Relaxed point defects in Ta3W2Ni4 (R-3m)

Each is one defect in a periodic cell, named by the atoms that it adds and removes. Nearby atoms may have rearranged, and its site needn't be the most stable one. Unless it was free, the lattice is the bulk crystal's, which may come from another functional.

One Ta vacancy (Ni48Ta35W24), relaxed in r2SCAN:
107
Lattice="9.6746 0 0 -4.8373 8.3784 0 19.3491 -11.1712 18.5746" pbc="T T T"
Ta 9.675 0 0.011
Ta 4.837 0.067 0.016
Ta 2.477 4.156 0.016
Ta 7.198 4.156 0.016
Ta 0 2.798 0.393
Ta -2.414 6.98 0.393
Ta 2.414 6.98 0.393
Ni 1.226 0.708 2.109
Ni 3.593 0.701 2.097
Ni 6.082 0.701 2.097
Ni 8.449 0.708 2.109
Ni 2.403 2.761 2.097
Ni 7.272 2.761 2.097
Ni -1.193 4.897 2.083
Ni 1.193 4.897 2.083
Ni 3.648 4.917 2.097
Ni 6.027 4.917 2.097
Ni 0 6.963 2.083
Ni 4.837 6.963 2.109
W 4.837 2.793 2.95
W 7.257 -1.396 3.123
W 12.092 -1.396 3.123
W 9.675 2.791 3.123
Ta 4.837 -0.001 4.419
Ta 9.675 0 4.421
Ta 2.418 4.19 4.419
Ta 7.256 4.19 4.419
Ta 0 5.586 4.539
Ta 2.418 1.396 4.574
Ta 7.256 1.396 4.574
Ta 4.837 5.586 4.574
W 4.837 2.793 5.426
W 7.256 -1.396 5.552
W 12.093 -1.396 5.552
W 9.675 2.793 5.552
Ni 8.461 -3.498 6.875
Ni 10.888 -3.498 6.875
Ni 13.298 -3.494 6.868
Ni 15.726 -3.494 6.868
Ni 9.675 -1.393 6.879
Ni 14.512 -1.391 6.868
Ni 6.038 0.698 6.875
Ni 8.469 0.696 6.879
Ni 10.881 0.696 6.879
Ni 13.311 0.698 6.875
Ni 7.252 2.8 6.875
Ni 12.097 2.8 6.875
W 4.837 2.793 8.026
W 7.256 -1.396 8.077
W 12.093 -1.396 8.077
W 9.675 2.793 8.077
Ta 9.675 -2.796 9.215
Ta 14.512 -2.793 9.217
Ta 7.253 1.398 9.215
Ta 12.096 1.398 9.215
Ta 12.094 -4.189 9.363
Ta 16.93 -4.189 9.363
Ta 9.675 0 9.361
Ta 14.512 -0.001 9.363
W 14.512 -5.582 10.496
W 19.349 -5.586 10.463
W 12.096 -1.398 10.496
W 16.928 -1.398 10.496
Ni 12.092 -5.592 11.7
Ni 16.932 -5.592 11.7
Ni 10.878 -3.489 11.7
Ni 13.308 -3.488 11.706
Ni 15.716 -3.488 11.706
Ni 18.146 -3.489 11.7
Ni 9.675 -1.405 11.687
Ni 14.512 -1.402 11.706
Ni 8.458 0.703 11.687
Ni 10.892 0.703 11.687
Ni 13.298 0.703 11.7
Ni 15.726 0.703 11.7
W 14.512 -5.592 13.029
W 19.349 -5.586 13.007
W 12.088 -1.393 13.029
W 16.936 -1.393 13.029
Ta 19.349 -8.377 14.016
Ta 24.186 -8.378 13.977
Ta 16.932 -4.19 14.016
Ta 21.767 -4.19 14.016
Ta 16.928 -6.983 14.176
Ta 21.77 -6.983 14.176
Ta 14.512 -2.793 14.177
Ta 19.349 -2.79 14.176
W 14.512 -5.582 15.471
W 19.349 -5.586 15.452
W 12.096 -1.398 15.471
W 16.927 -1.398 15.471
Ni 19.349 -9.75 16.49
Ni 24.186 -9.752 16.463
Ni 18.151 -7.687 16.491
Ni 20.547 -7.687 16.491
Ni 22.997 -7.692 16.463
Ni 25.376 -7.692 16.463
Ni 16.93 -5.572 16.491
Ni 21.768 -5.572 16.491
Ni 15.742 -3.503 16.49
Ni 18.128 -3.497 16.491
Ni 20.57 -3.497 16.491
Ni 22.956 -3.503 16.49
Ta 21.794 -9.76 18.211
Ta 26.579 -9.76 18.211
Ta 19.349 -5.586 18.174
Ta 24.186 -5.616 18.211

One W vacancy (Ni48Ta36W23), relaxed in r2SCAN:
107
Lattice="9.6746 0 0 -4.8373 8.3784 0 19.3491 -11.1712 18.5746" pbc="T T T"
Ta 4.837 0.005 0
Ta 9.675 0 0.003
Ta 2.423 4.187 0
Ta 7.252 4.187 0
Ta 0 2.796 0.404
Ta -2.416 6.98 0.404
Ta 2.416 6.98 0.404
Ta 4.837 2.793 0.558
Ni 1.232 0.712 2.11
Ni 3.618 0.72 2.127
Ni 6.056 0.72 2.127
Ni 8.442 0.712 2.11
Ni 2.432 2.774 2.127
Ni 7.242 2.774 2.127
Ni -1.193 4.897 2.1
Ni 1.193 4.897 2.1
Ni 3.651 4.885 2.127
Ni 6.023 4.885 2.127
Ni 0 6.964 2.1
Ni 4.837 6.955 2.11
W 7.254 -1.398 3.136
W 12.096 -1.398 3.136
W 9.675 2.796 3.136
W 4.837 2.793 3.373
Ta 4.837 -0.005 4.415
Ta 9.675 0 4.403
Ta 2.415 4.191 4.415
Ta 7.26 4.191 4.415
Ta 2.425 1.4 4.584
Ta 7.25 1.4 4.584
Ta 0 5.586 4.56
Ta 4.837 5.579 4.584
W 7.257 -1.396 5.563
W 12.092 -1.396 5.563
W 9.675 2.792 5.563
W 4.837 2.793 5.881
Ni 8.453 -3.489 6.88
Ni 10.896 -3.489 6.88
Ni 13.299 -3.493 6.891
Ni 15.724 -3.493 6.891
Ni 9.675 -1.389 6.878
Ni 14.512 -1.393 6.891
Ni 6.042 0.687 6.88
Ni 8.472 0.695 6.878
Ni 10.878 0.695 6.878
Ni 13.307 0.687 6.88
Ni 7.264 2.802 6.88
Ni 12.085 2.802 6.88
W 7.258 -1.395 8.079
W 12.091 -1.395 8.079
W 9.675 2.79 8.079
Ta 9.675 -2.798 9.202
Ta 14.512 -2.793 9.232
Ta 7.251 1.399 9.202
Ta 12.098 1.399 9.202
Ta 9.675 0 9.349
Ta 12.101 -4.185 9.356
Ta 16.923 -4.185 9.356
Ta 14.512 -0.009 9.356
W 19.349 -5.586 10.236
W 14.512 -5.588 10.485
W 12.091 -1.395 10.485
W 16.932 -1.395 10.485
Ni 12.089 -5.593 11.669
Ni 16.934 -5.593 11.669
Ni 10.876 -3.491 11.669
Ni 13.307 -3.489 11.696
Ni 15.717 -3.489 11.696
Ni 18.148 -3.491 11.669
Ni 9.675 -1.405 11.683
Ni 14.512 -1.401 11.696
Ni 8.458 0.702 11.683
Ni 10.891 0.702 11.683
Ni 13.298 0.705 11.669
Ni 15.725 0.705 11.669
W 19.349 -5.586 12.864
W 14.512 -5.583 13.006
W 12.096 -1.398 13.006
W 16.928 -1.398 13.006
Ta 19.349 -8.369 13.989
Ta 24.186 -8.378 13.989
Ta 16.939 -4.194 13.989
Ta 21.759 -4.194 13.989
Ta 16.934 -6.98 14.153
Ta 21.764 -6.98 14.153
Ta 14.512 -2.793 14.164
Ta 19.349 -2.797 14.153
W 14.512 -5.586 15.443
W 19.349 -5.586 15.373
W 12.093 -1.396 15.443
W 16.931 -1.396 15.443
Ni 19.349 -9.752 16.469
Ni 24.186 -9.751 16.472
Ni 18.159 -7.686 16.459
Ni 20.54 -7.686 16.459
Ni 22.997 -7.692 16.472
Ni 25.375 -7.692 16.472
Ni 16.935 -5.567 16.459
Ni 21.763 -5.567 16.459
Ni 15.741 -3.503 16.469
Ni 18.125 -3.504 16.459
Ni 20.573 -3.504 16.459
Ni 22.957 -3.503 16.469
Ta 19.349 -5.586 18.127
Ta 21.777 -9.769 18.177
Ta 26.595 -9.769 18.177
Ta 24.186 -5.597 18.177

One Ni vacancy (Ni47Ta36W24), relaxed in r2SCAN:
107
Lattice="9.6746 0 0 -4.8373 8.3784 0 19.3491 -11.1712 18.5746" pbc="T T T"
Ta 9.662 0.005 0.008
Ta 2.407 4.198 0.008
Ta 4.749 0.051 0.143
Ta -0.006 2.796 0.397
Ta 4.844 2.829 0.38
Ta -2.447 6.958 0.38
Ta 2.378 7.006 0.41
Ni 1.317 0.676 2.08
Ni 6.074 0.71 2.135
Ni 8.474 0.706 2.107
Ni 2.492 2.711 2.08
Ni 7.271 2.762 2.096
Ni -1.175 4.889 2.096
Ni 1.206 4.876 2.107
Ni 3.663 4.884 2.096
Ni 6.042 4.89 2.104
Ni 0.004 6.952 2.135
Ni 4.857 6.954 2.096
W 7.272 -1.406 3.118
W 12.127 -1.375 3.109
W 4.835 2.753 3.109
W 9.71 2.772 3.115
Ta 4.848 -0.006 4.391
Ta 9.69 -0.006 4.4
Ta 2.431 4.179 4.4
Ta 7.266 4.183 4.394
Ta 2.428 1.391 4.58
Ta 7.274 1.39 4.577
Ta 0.014 5.573 4.577
Ta 4.847 5.58 4.563
W 12.103 -1.401 5.539
W 4.846 2.786 5.539
W 9.682 2.789 5.549
W 7.264 -1.401 5.55
Ni 8.467 -3.497 6.868
Ni 10.896 -3.498 6.872
Ni 13.301 -3.498 6.873
Ni 15.734 -3.498 6.873
Ni 9.681 -1.395 6.868
Ni 14.517 -1.394 6.875
Ni 6.047 0.693 6.875
Ni 8.478 0.691 6.873
Ni 10.882 0.692 6.877
Ni 13.314 0.692 6.872
Ni 7.261 2.798 6.873
Ni 12.098 2.797 6.877
W 7.262 -1.4 8.076
W 12.097 -1.396 8.072
W 4.839 2.789 8.072
W 9.678 2.791 8.076
Ta 9.677 -2.794 9.206
Ta 14.512 -2.795 9.207
Ta 7.258 1.397 9.207
Ta 12.094 1.396 9.213
Ta 12.092 -4.189 9.368
Ta 16.932 -4.189 9.366
Ta 9.675 -0.002 9.366
Ta 14.513 -0.001 9.362
W 14.508 -5.584 10.492
W 19.347 -5.584 10.491
W 12.091 -1.396 10.491
W 16.93 -1.396 10.491
Ni 12.089 -5.589 11.703
Ni 16.927 -5.589 11.7
Ni 10.873 -3.485 11.703
Ni 13.303 -3.486 11.703
Ni 15.712 -3.485 11.7
Ni 18.143 -3.485 11.703
Ni 9.671 -1.402 11.703
Ni 14.507 -1.401 11.695
Ni 8.456 0.703 11.7
Ni 10.885 0.703 11.7
Ni 13.293 0.704 11.695
Ni 15.723 0.704 11.695
W 14.504 -5.581 13.015
W 19.343 -5.582 13.02
W 12.087 -1.393 13.02
W 16.922 -1.392 13.016
Ta 19.342 -8.374 14
Ta 24.178 -8.376 14.011
Ta 16.924 -4.183 14.011
Ta 21.755 -4.182 14.015
Ta 16.923 -6.977 14.16
Ta 21.759 -6.975 14.168
Ta 14.502 -2.789 14.168
Ta 19.342 -2.789 14.193
W 14.496 -5.576 15.447
W 16.925 -1.393 15.446
W 19.337 -5.573 15.454
W 12.076 -1.392 15.454
Ni 24.172 -9.752 16.514
Ni 19.334 -9.748 16.474
Ni 18.149 -7.686 16.465
Ni 20.528 -7.681 16.474
Ni 22.982 -7.683 16.476
Ni 25.365 -7.685 16.462
Ni 16.92 -5.557 16.462
Ni 21.752 -5.552 16.481
Ni 15.726 -3.494 16.476
Ni 18.113 -3.49 16.514
Ni 20.545 -3.483 16.541
Ni 22.94 -3.494 16.481
Ta 21.744 -9.761 18.144
Ta 26.579 -9.778 18.176
Ta 19.338 -5.562 18.176
Ta 24.174 -5.579 18.162
Ta 16.937 -6.986 18.566
